Relaxed surfaces of CuPtAsS2 (Cmc21)

Miller indices refer to the conventional cell with roughly a = 3.8 Å, b = 15.9 Å, c = 5.9 Å. A slab's termination, or an adsorbate's site, needn't be the most stable one. Unless it was free, the lattice is the bulk crystal's, which may come from another functional.

A (130) slab (6 As, 6 Cu, 6 Pt and 12 S atoms), relaxed in r2SCAN:
30
Lattice="5.8709 0 0 0 9.7232 0 0 0 21.8628" pbc="T T F"
S 3.479 8.502 7.081
As 5.143 5.541 7.216
S 3.651 2.622 7.451
Pt 2.949 6.384 7.929
Cu 5.421 9.059 7.852
Pt 5.822 3.372 8.064
S 0.629 7.087 8.241
Cu 2.955 0.584 8.258
S 0.717 1.045 8.531
As 2.265 4.099 8.456
S 3.598 6.455 10.256
As 5.209 3.447 10.396
Cu 5.836 6.88 10.415
S 3.64 0.387 10.458
Pt 2.931 4.178 10.889
Pt 5.866 1.166 10.974
S 0.705 4.957 11.405
Cu 2.9 8.187 11.448
As 2.274 1.897 11.467
S 0.663 8.612 11.607
S 3.652 4.299 13.332
As 5.2 1.244 13.406
Cu 0.019 4.76 13.605
S 3.564 7.98 13.621
Pt 2.886 1.972 13.799
Pt 0.014 8.683 13.934
Cu 2.485 6.008 14.011
S 0.716 2.721 14.412
As 2.207 9.526 14.647
S 0.543 6.565 14.782

A (130) slab with S added as an adsorbate (6 As, 6 Cu, 6 Pt and 13 S atoms), relaxed in r2SCAN with the first 16 atoms held:
31
Lattice="5.8709 0 0 0 9.7232 0 0 0 21.8628" pbc="T T F"
S 3.479 8.502 5.831
As 5.143 5.541 5.966
S 3.651 2.622 6.201
Cu 5.421 9.059 6.602
Pt 2.949 6.384 6.679
Pt 5.822 3.372 6.814
Cu 2.955 0.584 7.008
S 0.629 7.087 6.991
As 2.265 4.099 7.206
S 0.717 1.045 7.281
S 3.598 6.455 9.006
As 5.209 3.447 9.146
S 3.64 0.387 9.208
Cu 5.836 6.88 9.165
Pt 2.931 4.178 9.639
Pt 5.866 1.166 9.724
Cu 2.881 8.19 10.149
As 2.281 1.889 10.219
S 0.707 4.965 10.174
S 0.666 8.633 10.348
S 3.61 4.253 12.084
As 5.244 1.215 12.163
S 3.647 7.994 12.242
Cu 5.808 4.607 12.299
Pt 2.911 1.923 12.565
Pt 0.107 8.646 12.667
Cu 2.756 6.076 12.885
S 0.756 2.671 13.192
As 2.339 9.466 13.414
S 0.67 6.397 13.484
S 5.774 7.734 14.868

A (130) slab with S added as an adsorbate (6 As, 6 Cu, 6 Pt and 13 S atoms), relaxed in r2SCAN with the first 16 atoms held:
31
Lattice="5.8709 0 0 0 9.7232 0 0 0 21.8628" pbc="T T F"
S 3.479 8.502 5.831
As 5.143 5.541 5.966
S 3.651 2.622 6.201
Cu 5.421 9.059 6.602
Pt 2.949 6.384 6.679
Pt 5.822 3.372 6.814
Cu 2.955 0.584 7.008
S 0.629 7.087 6.991
As 2.265 4.099 7.206
S 0.717 1.045 7.281
S 3.598 6.455 9.006
As 5.209 3.447 9.146
S 3.64 0.387 9.208
Cu 5.836 6.88 9.165
Pt 2.931 4.178 9.639
Pt 5.866 1.166 9.724
As 2.272 1.908 10.245
S 0.699 4.955 10.164
Cu 2.884 8.187 10.242
S 0.672 8.607 10.328
As 5.185 1.18 12.139
S 3.629 4.229 12.083
Cu 5.866 4.695 12.365
S 3.618 7.861 12.383
Pt 2.868 1.885 12.574
Cu 2.477 5.935 12.801
Pt 5.821 8.6 12.751
S 0.659 2.66 13.168
As 2.179 9.426 13.315
S 0.537 6.48 13.58
S 3.1 0.829 14.887

A (130) slab (6 As, 6 Cu, 6 Pt and 12 S atoms), relaxed in HSE06+D4 with the first 16 atoms held:
30
Lattice="5.8709 0 0 0 9.7232 0 0 0 21.8628" pbc="T T F"
S 3.479 8.502 5.831
As 5.143 5.541 5.966
S 3.651 2.622 6.201
Cu 5.421 9.059 6.602
Pt 2.949 6.384 6.679
Pt 5.822 3.372 6.814
Cu 2.955 0.584 7.008
S 0.629 7.087 6.991
As 2.265 4.099 7.206
S 0.717 1.045 7.281
S 3.598 6.455 9.006
As 5.209 3.447 9.146
S 3.64 0.387 9.208
Cu 5.836 6.88 9.165
Pt 2.931 4.178 9.639
Pt 5.866 1.166 9.724
S 0.718 4.932 10.107
As 2.277 1.891 10.158
Cu 2.888 8.189 10.183
S 0.635 8.667 10.355
S 3.618 4.261 12.02
As 5.198 1.261 12.104
Cu 5.835 4.753 12.278
S 3.591 7.991 12.335
Pt 2.883 1.985 12.472
Pt 0.018 8.695 12.595
Cu 2.521 6.014 12.73
S 0.726 2.72 13.07
As 2.215 9.529 13.268
S 0.531 6.598 13.418

A (130) slab with S added as an adsorbate (6 As, 6 Cu, 6 Pt and 13 S atoms), relaxed in HSE06+D4 with the first 16 atoms held:
31
Lattice="5.8709 0 0 0 9.7232 0 0 0 21.8628" pbc="T T F"
S 3.479 8.502 5.831
As 5.143 5.541 5.966
S 3.651 2.622 6.201
Cu 5.421 9.059 6.602
Pt 2.949 6.384 6.679
Pt 5.822 3.372 6.814
Cu 2.955 0.584 7.008
S 0.629 7.087 6.991
As 2.265 4.099 7.206
S 0.717 1.045 7.281
S 3.598 6.455 9.006
As 5.209 3.447 9.146
S 3.64 0.387 9.208
Cu 5.836 6.88 9.165
Pt 2.931 4.178 9.639
Pt 5.866 1.166 9.724
S 0.721 4.94 10.119
Cu 2.848 8.195 10.124
As 2.281 1.883 10.164
S 0.638 8.675 10.318
S 3.581 4.245 12.023
As 5.233 1.232 12.109
Cu 5.78 4.621 12.24
S 3.659 8.028 12.204
Pt 2.901 1.947 12.49
Pt 0.092 8.676 12.605
Cu 2.767 6.096 12.857
S 0.756 2.675 13.099
As 2.323 9.49 13.311
S 0.644 6.464 13.392
S 5.779 7.774 14.792
